Relaxed point defects in IrSnS (P21/c)

Each is one defect in a periodic cell, named by the atoms that it adds and removes. Nearby atoms may have rearranged, and its site needn't be the most stable one. Unless it was free, the lattice is the bulk crystal's, which may come from another functional.

One Sn vacancy (Ir24S24Sn23, charge +2), loosely relaxed in r2SCAN:
71
Lattice="1.4889 0 11.692 8.6449 -6.1999 -5.7164 8.6449 6.1999 -5.7164" pbc="T T T"
S 15.925 -0.816 -10.383
Sn 14.185 0.832 -9.31
Ir 14.118 -0.088 -6.791
S 16.276 0.816 -6.693
Sn 13.001 2.277 -6.409
Sn 10.571 3.937 -4.955
S 7.23 -0.796 -4.674
S 13.494 -0.824 -4.63
Ir 9.338 0.243 -4.583
Ir 15.686 0.096 -4.477
Ir 6.684 -3.003 -3.972
Ir 6.658 3.18 -3.968
S 8.867 -3.852 -3.899
Ir 12.987 -3.014 -3.916
Ir 12.904 3.185 -3.881
S 8.846 2.296 -3.8
Sn 5.516 0.831 -3.557
Sn 11.772 0.829 -3.504
Sn 9.363 -0.816 -2.091
Sn 9.361 5.373 -2.054
Sn 15.624 -0.817 -1.956
S 6.105 -2.291 -1.778
S 6.091 3.91 -1.766
Ir 8.271 -3.19 -1.697
S 12.346 -2.295 -1.708
Ir 8.25 2.996 -1.656
S 12.35 3.906 -1.681
Ir 5.458 -0.093 -1.054
Ir 11.714 -0.097 -0.996
Ir 17.986 -0.107 -0.884
S 7.618 0.799 -0.944
S 13.879 0.813 -0.875
Sn 4.338 2.272 -0.667
Sn 10.609 -3.929 -0.6
Sn 10.609 2.267 -0.58
Sn 8.169 -2.279 0.828
Sn 8.168 3.94 0.861
Sn 14.446 -2.248 0.957
S 4.877 -0.821 1.133
S 11.146 -0.814 1.214
Ir 0.791 0.104 1.154
Ir 7.042 0.088 1.252
Ir 13.31 0.104 1.324
S 6.426 -3.917 1.946
Ir 10.528 -3.003 1.924
Ir 10.514 3.179 1.929
S 6.409 2.257 1.963
S 12.695 2.293 2.033
S 12.693 -3.908 2.062
Sn 3.15 0.841 2.217
Sn 9.407 -5.372 2.312
Sn 9.407 0.819 2.319
Sn 6.992 -0.84 3.762
Sn 13.255 -0.853 3.865
Ir 5.872 -3.194 4.136
S 9.964 3.903 4.128
Ir 12.174 -3.224 4.188
S 10.01 -2.313 4.159
Ir 5.859 3.005 4.15
Ir 12.132 3.015 4.215
Ir 3.074 -0.098 4.735
Ir 9.339 -0.097 4.845
S 5.237 0.807 4.85
S 11.509 0.812 4.935
Sn 8.241 -3.929 5.21
Sn 8.215 2.275 5.214
Sn 5.797 -2.271 6.647
S 2.5 -0.82 6.933
Ir 4.655 0.101 7.045
Sn 4.604 -0.834 9.562
S 2.858 0.787 10.632

One Sn vacancy (Ir24S24Sn23, charge +4), loosely relaxed in r2SCAN:
71
Lattice="1.4889 0 11.692 8.6449 -6.1999 -5.7164 8.6449 6.1999 -5.7164" pbc="T T T"
S 15.918 -0.837 -10.422
Sn 14.167 0.822 -9.311
Ir 14.132 -0.08 -6.801
S 16.283 0.812 -6.66
Sn 13.008 2.28 -6.416
Sn 10.579 3.959 -4.961
S 7.198 -0.783 -4.701
S 13.491 -0.816 -4.64
Ir 9.317 0.242 -4.577
Ir 15.68 0.1 -4.478
Ir 6.704 -2.988 -3.997
Ir 6.67 3.187 -3.978
Ir 13.004 -2.997 -3.921
Ir 12.911 3.195 -3.888
S 8.683 -4.051 -3.766
S 8.849 2.304 -3.803
Sn 5.505 0.854 -3.555
Sn 11.766 0.837 -3.503
Sn 9.372 -0.795 -2.07
Sn 15.623 -0.823 -1.962
Sn 9.382 5.369 -2.039
S 6.117 -2.279 -1.778
S 6.097 3.915 -1.772
Ir 8.293 -3.197 -1.691
S 12.367 -2.289 -1.69
Ir 8.255 3.004 -1.664
S 12.351 3.905 -1.688
Ir 5.469 -0.092 -1.057
Ir 11.722 -0.104 -0.99
Ir 17.989 -0.112 -0.886
S 7.624 0.809 -0.946
S 13.878 0.815 -0.878
Sn 4.354 2.273 -0.667
Sn 10.631 -3.932 -0.591
Sn 10.613 2.271 -0.581
Sn 8.168 -2.268 0.84
Sn 8.17 3.936 0.862
Sn 14.445 -2.242 0.959
S 4.877 -0.817 1.126
S 11.144 -0.815 1.213
Ir 7.039 0.101 1.248
Ir 0.778 0.173 1.165
Ir 13.305 0.111 1.326
S 6.42 -3.922 1.946
Ir 10.526 -3.002 1.927
Ir 10.517 3.182 1.931
S 6.414 2.255 1.969
S 12.689 2.29 2.04
S 12.685 -3.92 2.062
Sn 3.189 0.848 2.241
Sn 9.412 -5.38 2.3
Sn 9.408 0.824 2.314
Sn 6.989 -0.839 3.758
Sn 13.254 -0.854 3.873
Ir 5.869 -3.201 4.131
S 10.011 -2.306 4.136
Ir 5.861 3.002 4.15
S 9.967 3.904 4.126
Ir 12.173 -3.243 4.18
Ir 12.133 3.018 4.221
Ir 3.089 -0.104 4.737
Ir 9.346 -0.103 4.843
S 5.251 0.805 4.856
S 11.506 0.818 4.949
Sn 8.237 -3.93 5.182
Sn 8.222 2.278 5.206
Sn 5.778 -2.271 6.63
S 2.503 -0.827 6.928
Ir 4.649 0.11 7.047
Sn 4.623 -0.841 9.559
S 2.847 0.774 10.595

One Sn vacancy (Ir24S24Sn23, charge -2), relaxed in r2SCAN:
71
Lattice="1.4889 0 11.692 8.6449 -6.1999 -5.7164 8.6449 6.1999 -5.7164" pbc="T T T"
S 15.924 -0.809 -10.382
Sn 14.185 0.814 -9.293
Ir 14.104 -0.097 -6.794
S 16.274 0.808 -6.682
Sn 12.999 2.267 -6.396
Sn 10.582 3.956 -4.962
S 7.243 -0.81 -4.653
S 13.489 -0.854 -4.607
Ir 9.353 0.232 -4.578
Ir 15.695 0.085 -4.473
Ir 6.634 -3.025 -3.955
Ir 6.667 3.171 -3.966
S 8.882 -3.806 -3.902
Ir 13.017 -3.01 -3.874
Ir 12.899 3.178 -3.88
S 8.86 2.299 -3.811
Sn 5.511 0.832 -3.555
Sn 11.789 0.809 -3.503
Sn 9.357 -0.838 -2.098
Sn 9.363 5.393 -2.056
Sn 15.621 -0.834 -1.967
S 6.076 -2.295 -1.758
S 12.292 -2.305 -1.76
S 6.081 3.893 -1.763
Ir 8.244 -3.189 -1.679
Ir 8.27 3.008 -1.663
S 12.35 3.908 -1.681
Ir 5.433 -0.069 -1.05
Ir 11.698 -0.084 -0.996
S 7.613 0.797 -0.964
Ir 17.975 -0.086 -0.901
S 13.883 0.797 -0.867
Sn 10.604 -3.913 -0.611
Sn 4.259 2.307 -0.621
Sn 10.612 2.272 -0.583
Sn 8.168 -2.286 0.848
Sn 14.423 -2.281 0.924
Sn 8.168 3.923 0.861
S 4.878 -0.797 1.145
S 11.141 -0.82 1.215
Ir 0.791 0.105 1.16
Ir 7.065 0.081 1.233
Ir 13.317 0.08 1.333
S 6.428 -3.92 1.941
Ir 10.506 -3.016 1.883
S 6.448 2.286 1.935
Ir 10.521 3.183 1.928
S 12.706 -3.915 2.009
S 12.694 2.283 2.024
Sn 3.135 0.896 2.214
Sn 9.402 -5.361 2.31
Sn 9.413 0.809 2.32
Sn 6.999 -0.839 3.746
Sn 13.249 -0.892 3.874
Ir 12.165 -3.251 4.117
Ir 5.881 -3.195 4.143
S 9.97 3.916 4.122
S 10.052 -2.316 4.231
Ir 5.916 2.994 4.173
Ir 12.145 3.02 4.22
Ir 3.072 -0.084 4.725
Ir 9.333 -0.083 4.849
S 5.26 0.801 4.841
S 11.5 0.819 4.936
Sn 8.253 -3.913 5.228
Sn 8.229 2.283 5.215
Sn 5.79 -2.283 6.656
S 2.504 -0.805 6.934
Ir 4.678 0.074 7.033
Sn 4.587 -0.807 9.556
S 2.868 0.829 10.645

One Sn vacancy (Ir24S24Sn23, charge -4), loosely relaxed in r2SCAN:
71
Lattice="1.4889 0 11.692 8.6449 -6.1999 -5.7164 8.6449 6.1999 -5.7164" pbc="T T T"
S 15.911 -0.784 -10.371
Sn 14.169 0.824 -9.282
Ir 14.092 -0.09 -6.783
S 16.271 0.81 -6.675
Sn 12.987 2.269 -6.38
Sn 10.548 3.947 -4.941
S 13.51 -0.861 -4.587
S 7.311 -0.797 -4.636
Ir 9.38 0.22 -4.597
Ir 15.709 0.083 -4.462
Ir 6.631 -3.025 -3.952
Ir 6.617 3.22 -3.951
S 8.867 -3.818 -3.905
Ir 13.029 -3.029 -3.874
S 8.799 2.346 -3.855
Ir 12.895 3.169 -3.869
Sn 5.533 0.837 -3.564
Sn 11.766 0.769 -3.537
Sn 9.414 -0.883 -2.198
Sn 9.357 5.394 -2.056
Sn 15.624 -0.84 -1.96
S 6.077 -2.293 -1.756
S 12.297 -2.311 -1.76
Ir 8.245 -3.193 -1.679
S 6.068 3.907 -1.749
S 12.346 3.905 -1.679
Ir 8.259 3.033 -1.648
Ir 5.437 -0.063 -1.055
Ir 11.707 -0.09 -0.994
S 7.634 0.793 -0.986
Ir 17.97 -0.08 -0.898
S 13.879 0.797 -0.873
Sn 10.604 -3.913 -0.614
Sn 4.264 2.31 -0.623
Sn 10.598 2.26 -0.604
Sn 8.174 -2.277 0.832
Sn 14.405 -2.281 0.933
Sn 8.167 3.915 0.863
S 4.885 -0.802 1.145
S 11.135 -0.819 1.205
Ir 0.789 0.114 1.163
Ir 7.071 0.081 1.227
Ir 13.313 0.08 1.339
S 6.426 -3.916 1.939
Ir 10.501 -3.02 1.878
S 6.459 2.28 1.945
Ir 10.522 3.184 1.904
S 12.699 -3.918 2.019
S 12.698 2.286 2.03
Sn 3.138 0.887 2.207
Sn 9.405 -5.365 2.312
Sn 9.419 0.814 2.315
Sn 7.006 -0.834 3.747
Sn 13.23 -0.88 3.888
Ir 12.168 -3.252 4.13
Ir 5.882 -3.19 4.147
S 9.965 3.908 4.125
S 10.046 -2.306 4.224
Ir 5.917 2.991 4.189
Ir 12.147 3.014 4.234
Ir 3.069 -0.082 4.721
Ir 9.333 -0.081 4.822
S 5.259 0.802 4.848
S 11.528 0.791 4.955
Sn 8.254 -3.903 5.228
Sn 8.235 2.28 5.235
Sn 5.798 -2.281 6.663
S 2.505 -0.809 6.932
Ir 4.682 0.071 7.042
Sn 4.591 -0.814 9.568
S 2.871 0.832 10.648

One Sn vacancy (Ir24S24Sn23, charge +3, atomic moments summing to 0.8 μB), relaxed in r2SCAN:
71
Lattice="1.4889 0 11.692 8.6449 -6.1999 -5.7164 8.6449 6.1999 -5.7164" pbc="T T T"
S 15.92 -0.836 -10.42
Sn 14.168 0.818 -9.31
Ir 14.13 -0.079 -6.801
S 16.285 0.81 -6.659
Sn 13.005 2.281 -6.411
Sn 10.575 3.956 -4.964
S 7.198 -0.788 -4.696
S 13.495 -0.821 -4.643
Ir 9.32 0.238 -4.575
Ir 15.679 0.105 -4.474
Ir 6.7 -2.991 -3.991
Ir 6.675 3.185 -3.979
Ir 12.997 -3.004 -3.926
Ir 12.899 3.191 -3.884
S 8.688 -4.048 -3.767
S 8.852 2.298 -3.801
Sn 5.506 0.853 -3.559
Sn 11.771 0.828 -3.497
Sn 9.37 -0.794 -2.066
Sn 15.623 -0.822 -1.96
Sn 9.379 5.37 -2.036
S 6.119 -2.278 -1.771
S 6.097 3.915 -1.775
Ir 8.295 -3.195 -1.686
S 12.362 -2.293 -1.696
Ir 8.259 3.005 -1.662
S 12.348 3.904 -1.684
Ir 5.464 -0.088 -1.061
Ir 11.721 -0.1 -0.989
Ir 17.988 -0.105 -0.888
S 7.619 0.811 -0.946
S 13.883 0.81 -0.876
Sn 4.344 2.278 -0.672
Sn 10.634 -3.929 -0.589
Sn 10.614 2.267 -0.578
Sn 8.177 -2.271 0.86
Sn 8.171 3.945 0.863
Sn 14.442 -2.253 0.955
S 4.875 -0.82 1.125
S 11.149 -0.814 1.221
Ir 7.035 0.098 1.246
Ir 0.777 0.163 1.168
Ir 13.309 0.102 1.326
S 6.418 -3.909 1.94
Ir 10.527 -3.007 1.925
Ir 10.518 3.184 1.931
S 12.698 -3.909 2.045
S 6.415 2.262 1.959
S 12.693 2.289 2.038
Sn 3.186 0.847 2.235
Sn 9.41 -5.372 2.302
Sn 9.408 0.82 2.313
Sn 6.991 -0.843 3.75
Sn 13.251 -0.855 3.871
Ir 5.868 -3.198 4.132
Ir 5.863 3 4.145
S 9.965 3.907 4.123
Ir 12.172 -3.236 4.178
S 10.021 -2.307 4.161
Ir 12.135 3.018 4.222
Ir 3.085 -0.1 4.734
Ir 9.338 -0.099 4.844
S 5.254 0.799 4.843
S 11.496 0.817 4.946
Sn 8.239 -3.922 5.183
Sn 8.221 2.279 5.205
Sn 5.775 -2.275 6.629
S 2.504 -0.815 6.935
Ir 4.662 0.101 7.037
Sn 4.612 -0.836 9.549
S 2.851 0.781 10.6

One Sn vacancy (Ir24S24Sn23, charge +1, atomic moments summing to 0.8 μB), loosely relaxed in r2SCAN:
71
Lattice="1.4889 0 11.692 8.6449 -6.1999 -5.7164 8.6449 6.1999 -5.7164" pbc="T T T"
S 15.93 -0.809 -10.376
Sn 14.187 0.831 -9.305
Ir 14.114 -0.093 -6.791
S 16.27 0.813 -6.692
Sn 13 2.273 -6.398
Sn 10.575 3.947 -4.959
S 7.242 -0.808 -4.666
S 13.492 -0.826 -4.632
Ir 9.343 0.243 -4.582
Ir 15.682 0.094 -4.474
Ir 6.662 -3.014 -3.958
Ir 6.662 3.175 -3.97
S 8.903 -3.796 -3.906
Ir 12.985 -3.014 -3.92
Ir 12.903 3.182 -3.878
S 8.854 2.3 -3.803
Sn 5.522 0.822 -3.568
Sn 11.771 0.828 -3.5
Sn 9.355 -0.826 -2.098
Sn 9.359 5.383 -2.055
Sn 15.625 -0.817 -1.954
S 6.091 -2.3 -1.767
S 6.086 3.904 -1.77
Ir 8.26 -3.188 -1.686
S 12.346 -2.299 -1.706
Ir 8.254 3.002 -1.659
S 12.349 3.902 -1.678
Ir 5.455 -0.093 -1.059
Ir 11.709 -0.097 -0.997
Ir 17.981 -0.101 -0.884
S 7.616 0.797 -0.949
S 13.881 0.808 -0.872
Sn 4.332 2.271 -0.669
Sn 10.603 -3.928 -0.607
Sn 10.61 2.269 -0.579
Sn 8.169 -2.28 0.828
Sn 8.17 3.941 0.86
Sn 14.445 -2.256 0.958
S 4.876 -0.821 1.132
S 11.141 -0.814 1.214
Ir 0.794 0.113 1.153
Ir 7.041 0.089 1.249
Ir 13.31 0.093 1.324
S 6.428 -3.915 1.946
Ir 10.519 -3.008 1.918
Ir 10.512 3.177 1.931
S 12.693 -3.907 2.04
S 6.41 2.26 1.958
S 12.692 2.29 2.029
Sn 3.149 0.843 2.222
Sn 9.406 -5.372 2.316
Sn 9.407 0.811 2.322
Sn 6.995 -0.845 3.757
Sn 13.251 -0.853 3.864
Ir 5.877 -3.196 4.141
Ir 5.861 3.002 4.148
S 9.968 3.906 4.128
Ir 12.172 -3.228 4.172
S 10.018 -2.308 4.169
Ir 12.137 3.016 4.218
Ir 3.072 -0.094 4.736
Ir 9.341 -0.092 4.845
S 5.242 0.798 4.839
S 11.507 0.82 4.938
Sn 8.248 -3.925 5.23
Sn 8.217 2.277 5.21
Sn 5.797 -2.275 6.653
S 2.499 -0.817 6.936
Ir 4.664 0.09 7.037
Sn 4.597 -0.827 9.553
S 2.859 0.797 10.638

One Sn vacancy (Ir24S24Sn23, charge -1, atomic moments summing to 0.8 μB), relaxed in r2SCAN:
71
Lattice="1.4889 0 11.692 8.6449 -6.1999 -5.7164 8.6449 6.1999 -5.7164" pbc="T T T"
S 15.925 -0.809 -10.378
Sn 14.185 0.821 -9.297
Ir 14.114 -0.098 -6.791
S 16.276 0.812 -6.685
Sn 12.998 2.266 -6.398
Sn 10.579 3.957 -4.962
S 7.242 -0.811 -4.66
S 13.503 -0.837 -4.615
Ir 9.35 0.234 -4.582
Ir 15.694 0.086 -4.476
Ir 6.642 -3.02 -3.95
Ir 6.664 3.171 -3.968
S 8.891 -3.796 -3.901
Ir 12.982 -3.01 -3.903
Ir 12.898 3.173 -3.881
S 8.859 2.299 -3.811
Sn 5.518 0.823 -3.56
Sn 11.78 0.812 -3.5
Sn 9.353 -0.831 -2.099
Sn 9.36 5.387 -2.058
Sn 15.622 -0.818 -1.961
S 6.081 -2.299 -1.756
S 6.087 3.894 -1.766
Ir 8.251 -3.186 -1.678
S 12.308 -2.302 -1.74
Ir 8.266 3.004 -1.664
S 12.349 3.905 -1.682
Ir 5.442 -0.082 -1.051
Ir 11.701 -0.088 -0.993
S 7.614 0.796 -0.954
Ir 17.977 -0.09 -0.889
S 13.882 0.803 -0.864
Sn 4.292 2.288 -0.652
Sn 10.608 -3.917 -0.604
Sn 10.613 2.273 -0.581
Sn 8.173 -2.285 0.848
Sn 14.428 -2.276 0.932
Sn 8.169 3.926 0.86
S 4.877 -0.81 1.143
S 11.142 -0.819 1.22
Ir 0.791 0.111 1.155
Ir 7.054 0.083 1.243
Ir 13.315 0.083 1.333
S 6.429 -3.919 1.94
Ir 10.517 -3.016 1.906
S 6.424 2.283 1.932
Ir 10.517 3.181 1.931
S 12.707 -3.914 2.026
S 12.693 2.285 2.027
Sn 3.138 0.868 2.215
Sn 9.405 -5.367 2.315
Sn 9.41 0.811 2.32
Sn 6.998 -0.839 3.754
Sn 13.253 -0.873 3.872
Ir 5.88 -3.195 4.138
Ir 12.174 -3.238 4.145
S 9.966 3.912 4.124
S 10.047 -2.313 4.221
Ir 5.887 3.006 4.151
Ir 12.14 3.019 4.221
Ir 3.07 -0.088 4.726
Ir 9.334 -0.084 4.846
S 5.25 0.805 4.832
S 11.5 0.821 4.935
Sn 8.252 -3.915 5.232
Sn 8.219 2.28 5.21
Sn 5.79 -2.285 6.654
S 2.503 -0.809 6.933
Ir 4.674 0.08 7.027
Sn 4.59 -0.814 9.549
S 2.866 0.817 10.641

One Sn vacancy (Ir24S24Sn23, charge -3, atomic moments summing to 0.8 μB), loosely relaxed in r2SCAN:
71
Lattice="1.4889 0 11.692 8.6449 -6.1999 -5.7164 8.6449 6.1999 -5.7164" pbc="T T T"
S 15.921 -0.793 -10.377
Sn 14.176 0.815 -9.288
Ir 14.098 -0.091 -6.786
S 16.273 0.807 -6.679
Sn 12.99 2.271 -6.391
Sn 10.558 3.946 -4.95
S 13.502 -0.859 -4.596
S 7.278 -0.808 -4.643
Ir 9.387 0.179 -4.594
Ir 15.701 0.08 -4.471
Ir 6.644 3.201 -3.959
S 8.874 -3.817 -3.901
Ir 6.633 -3.028 -3.95
Ir 13.022 -3.016 -3.869
Ir 12.895 3.171 -3.879
S 8.822 2.314 -3.849
Sn 5.527 0.837 -3.557
Sn 11.778 0.785 -3.519
Sn 9.384 -0.861 -2.139
Sn 9.362 5.392 -2.056
Sn 15.623 -0.827 -1.96
S 6.08 -2.293 -1.754
S 12.292 -2.303 -1.756
S 6.071 3.904 -1.761
Ir 8.246 -3.194 -1.675
Ir 8.259 3.023 -1.66
S 12.348 3.906 -1.684
Ir 5.434 -0.065 -1.05
Ir 11.703 -0.082 -0.989
S 7.624 0.797 -0.975
Ir 17.978 -0.081 -0.901
S 13.878 0.805 -0.868
Sn 10.606 -3.915 -0.612
Sn 4.262 2.312 -0.619
Sn 10.601 2.272 -0.595
Sn 8.17 -2.283 0.843
Sn 14.416 -2.28 0.932
Sn 8.165 3.912 0.858
S 4.881 -0.801 1.147
S 11.136 -0.816 1.213
Ir 0.793 0.108 1.163
Ir 7.066 0.081 1.23
Ir 13.314 0.082 1.337
S 6.423 -3.923 1.935
Ir 10.507 -3.015 1.88
S 6.452 2.282 1.941
Ir 10.522 3.185 1.923
S 12.703 -3.916 2.012
S 12.694 2.286 2.028
Sn 3.138 0.893 2.213
Sn 9.403 -5.359 2.31
Sn 9.413 0.814 2.318
Sn 7 -0.829 3.748
Sn 13.237 -0.885 3.879
Ir 12.167 -3.252 4.121
Ir 5.883 -3.189 4.138
S 9.966 3.913 4.124
S 10.05 -2.31 4.232
Ir 5.917 3 4.181
Ir 12.142 3.018 4.224
Ir 3.073 -0.085 4.725
Ir 9.329 -0.077 4.835
S 5.257 0.808 4.844
S 11.513 0.804 4.937
Sn 8.255 -3.909 5.229
Sn 8.23 2.279 5.227
Sn 5.795 -2.285 6.656
S 2.506 -0.805 6.935
Ir 4.682 0.073 7.035
Sn 4.589 -0.811 9.561
S 2.872 0.832 10.647

One Ir vacancy (Ir23S24Sn24, charge -3), loosely relaxed in r2SCAN:
71
Lattice="1.4889 0 11.692 8.6449 -6.1999 -5.7164 8.6449 6.1999 -5.7164" pbc="T T T"
S 16.085 -0.785 -10.228
Sn 14.259 0.78 -9.326
Ir 14.093 -0.085 -6.789
S 16.272 0.807 -6.713
Sn 12.987 2.279 -6.394
Sn 10.534 -2.307 -4.95
Sn 10.564 3.966 -4.898
S 7.281 -0.815 -4.661
S 13.557 -0.806 -4.574
Ir 9.456 0.074 -4.569
Ir 15.728 0.097 -4.501
Ir 6.641 -3.003 -3.977
Ir 6.64 3.161 -3.954
Ir 12.9 -3.029 -3.886
S 8.818 2.257 -3.881
Ir 12.939 3.165 -3.877
S 8.861 -3.911 -3.811
Sn 5.525 0.809 -3.585
Sn 11.809 0.816 -3.499
Sn 9.326 5.359 -2.247
Sn 9.362 -0.822 -2.055
Sn 15.637 -0.825 -1.95
S 6.067 -2.287 -1.775
S 6.076 3.902 -1.768
S 12.327 -2.306 -1.69
Ir 8.261 3.007 -1.687
S 12.334 3.89 -1.691
Ir 8.254 -3.162 -1.638
Ir 5.457 -0.086 -1.066
Ir 11.702 -0.089 -0.984
Ir 17.951 -0.1 -0.963
S 7.628 0.816 -0.957
S 1.419 0.8 -0.907
S 13.883 0.801 -0.886
Sn 4.328 2.266 -0.684
Sn 10.585 -3.942 -0.583
Sn 10.61 2.276 -0.599
Sn 8.183 3.935 0.83
Sn 8.171 -2.277 0.864
Sn 14.46 -2.267 0.919
S 4.887 -0.808 1.142
S 11.162 -0.804 1.228
Ir 7.069 0.091 1.245
Ir 13.34 0.093 1.317
Ir 10.526 -3.014 1.914
S 6.429 2.296 1.925
Ir 10.515 3.178 1.908
S 6.464 -3.918 1.953
S 12.707 -3.902 2.018
S 12.705 2.298 2.047
Sn 3.033 0.834 2.161
Sn 9.443 -5.384 2.334
Sn 9.417 0.825 2.32
Sn 6.967 -0.826 3.757
Sn 13.245 -0.819 3.825
S 9.968 -2.299 4.12
Ir 5.864 3.017 4.121
S 9.952 3.929 4.128
Ir 5.889 -3.193 4.159
Ir 12.145 -3.167 4.208
Ir 12.13 3.024 4.24
Ir 2.995 -0.119 4.694
Ir 9.32 -0.084 4.827
S 5.176 0.786 4.777
S 11.5 0.811 4.92
Sn 8.244 -3.959 5.229
Sn 8.212 2.293 5.209
Sn 5.793 -2.266 6.666
S 2.498 -0.81 6.898
Ir 4.685 0.085 7.069
Sn 4.527 -0.764 9.594

One S vacancy (Ir24S23Sn24, charge +1, atomic moments summing to 0.8 μB), loosely relaxed in r2SCAN:
71
Lattice="1.4889 0 11.692 8.6449 -6.1999 -5.7164 8.6449 6.1999 -5.7164" pbc="T T T"
S 15.919 -0.823 -10.397
Sn 14.212 0.807 -9.246
Ir 14.033 -0.158 -6.815
Sn 13.032 2.239 -6.391
Sn 10.573 -2.269 -4.962
Sn 10.569 3.914 -4.974
S 7.271 -0.81 -4.683
S 13.548 -0.81 -4.589
Ir 9.446 0.083 -4.567
Ir 15.696 0.109 -4.362
Ir 6.65 -3.015 -3.972
Ir 6.651 3.185 -3.968
S 8.825 -3.903 -3.866
Ir 12.914 -3.011 -3.881
S 8.816 2.296 -3.869
Ir 12.913 3.189 -3.884
Sn 5.537 0.823 -3.578
Sn 11.828 0.809 -3.507
Sn 9.466 5.303 -2.109
Sn 9.388 -0.75 -2.047
Sn 15.627 -0.849 -1.912
Ir 8.268 -3.069 -1.763
S 6.102 -2.261 -1.768
S 6.053 3.918 -1.794
S 12.338 -2.309 -1.686
Ir 8.25 3.034 -1.656
S 12.345 3.905 -1.69
Ir 5.458 -0.073 -1.061
Ir 11.723 -0.097 -0.972
S 7.627 0.831 -0.954
Ir 17.98 -0.09 -0.891
S 13.888 0.812 -0.875
Sn 4.345 2.284 -0.677
Sn 10.536 -3.926 -0.617
Sn 10.614 2.277 -0.58
Sn 8.181 -2.275 0.809
Sn 14.424 -2.281 0.937
Sn 8.174 3.976 0.863
S 4.896 -0.808 1.135
S 11.164 -0.81 1.223
Ir 0.805 0.082 1.16
Ir 7.065 0.096 1.229
Ir 13.328 0.1 1.321
S 6.427 -3.924 1.91
Ir 10.526 -3.008 1.918
S 6.443 2.296 1.938
Ir 10.532 3.196 1.925
S 12.69 -3.912 2.021
S 12.708 2.297 2.027
Sn 3.174 0.835 2.222
Sn 9.415 -5.376 2.293
Sn 9.413 0.831 2.312
Sn 6.984 -0.831 3.736
Sn 13.199 -0.829 3.805
Ir 5.878 -3.19 4.126
S 9.952 -2.297 4.112
Ir 5.867 3.006 4.139
S 9.97 3.906 4.119
Ir 12.122 -3.199 4.224
Ir 12.145 3.012 4.224
Ir 3.058 -0.082 4.744
Ir 9.332 -0.088 4.828
S 5.24 0.808 4.832
S 11.504 0.815 4.929
Sn 8.22 -3.925 5.212
Sn 8.224 2.271 5.209
Sn 5.791 -2.278 6.646
S 2.519 -0.811 6.947
Ir 4.678 0.089 7.03
Sn 4.604 -0.822 9.549
S 2.855 0.808 10.639

One interstitial Sn atom (Ir24S24Sn25, charge +2), loosely relaxed in r2SCAN:
73
Lattice="1.4889 0 11.692 8.6449 -6.1999 -5.7164 8.6449 6.1999 -5.7164" pbc="T T T"
S 15.914 -0.783 -10.364
Sn 14.178 0.833 -9.259
Ir 14.096 -0.097 -6.753
S 16.257 0.791 -6.649
Sn 12.984 2.276 -6.378
Sn 10.581 -2.302 -4.99
Sn 10.585 3.967 -4.962
S 7.266 -0.805 -4.645
Ir 9.498 0.086 -4.617
S 13.52 -0.8 -4.542
Ir 15.687 0.09 -4.458
Ir 6.65 3.235 -3.968
S 8.801 -3.927 -3.863
Ir 6.64 -3.005 -3.933
Ir 12.902 -2.996 -3.857
S 8.865 2.349 -3.926
Ir 12.916 3.205 -3.875
Sn 11.791 0.866 -3.477
Sn 9.476 -1.096 -2.313
Sn 9.367 5.418 -2.038
Sn 15.605 -0.804 -1.942
S 7.407 0.713 -1.937
S 6.057 -2.304 -1.741
Ir 8.303 2.996 -1.687
S 6.114 3.914 -1.75
Ir 8.237 -3.247 -1.638
S 12.307 -2.262 -1.648
Ir 5.442 -0.089 -1.042
Ir 17.963 -0.072 -0.864
Ir 11.587 0.012 -0.909
S 13.835 0.83 -0.842
Sn 4.37 2.266 -0.646
Sn 10.835 2.609 -0.601
Sn 10.593 -3.913 -0.544
Sn 8.963 0.68 -0.161
Sn 8.114 -2.324 0.902
Sn 8.149 3.935 0.872
Sn 14.416 -2.237 0.959
S 4.899 -0.783 1.163
Ir 0.796 0.101 1.162
Ir 13.3 0.118 1.348
S 11.181 -0.801 1.366
Ir 7.032 0.068 1.4
Ir 10.536 3.267 1.95
S 6.416 -3.929 1.981
S 12.675 -3.887 2.035
Ir 10.507 -2.985 1.954
S 6.427 2.276 1.993
S 12.708 2.328 2.059
Sn 3.153 0.849 2.23
Sn 9.387 -5.354 2.345
Sn 9.481 0.935 2.57
Sn 7.002 -0.833 3.846
Sn 13.251 -0.835 3.863
S 3.804 -2.151 3.978
Ir 5.873 -3.18 4.177
Ir 12.135 -3.192 4.235
S 9.954 -2.293 4.166
Ir 12.132 3.038 4.226
Ir 5.848 3.051 4.178
S 9.962 3.948 4.16
Ir 3.07 -0.046 4.742
Ir 9.337 -0.09 4.904
S 5.245 0.845 4.868
S 11.53 0.827 4.928
Sn 8.209 2.313 5.237
Sn 8.215 -3.919 5.253
Sn 5.785 -2.251 6.689
S 2.489 -0.754 6.968
Ir 4.631 0.115 7.038
Sn 6.934 0.881 8.039
Sn 4.589 -0.798 9.571
S 2.848 0.817 10.652
